Relaxed structures from a DFT study of HfBr4 (C2/c)

They can include metastable forms and reference structures, such as a clean host or a free molecule. Learned potentials proposed many of the starting structures, and made any amorphous part.

A crystal (HfBr4), relaxed in rev-vdW-DF2:
{"group": "P2/c", "cell": {"a": 6.703, "b": 7.848, "c": 6.536, "beta": 108.33}, "sites": [["Br", "4g", 0.2453, 0.137, 0.019], ["Br", "4g", 0.2688, 0.3894, 0.5061], ["Hf", "2f", 0.5, 0.3401, 0.25]]}

A crystal (HfBr4), relaxed in rev-vdW-DF2:
{"group": "C2/c", "cell": {"a": 11.031, "b": 11.048, "c": 11.97, "beta": 116.59}, "sites": [["Br", "8f", 0.0534, 0.3633, 0.6131], ["Br", "8f", 0.0617, 0.1134, 0.1192], ["Br", "8f", 0.1711, 0.1176, 0.8691], ["Br", "8f", 0.1911, 0.3765, 0.3623], ["Hf", "8f", 0.0794, 0.1407, 0.6248]]}
